Relaxed crystal structures

HoMnSi (Pnma), relaxed in r2SCAN:
{"group": "Pnma", "cell": {"a": 6.925, "b": 4.101, "c": 7.912}, "sites": [["Ho", "4c", 0.018, 0.25, 0.1842], ["Mn", "4c", 0.1455, 0.25, 0.5628], ["Si", "4c", 0.2785, 0.25, 0.8857]]}

TbMnGe (Pnma), relaxed in r2SCAN:
{"group": "Pnma", "cell": {"a": 7.115, "b": 4.15, "c": 8.155}, "sites": [["Tb", "4c", 0.0222, 0.25, 0.1756], ["Mn", "4c", 0.1399, 0.25, 0.5583], ["Ge", "4c", 0.2754, 0.25, 0.8805]]}
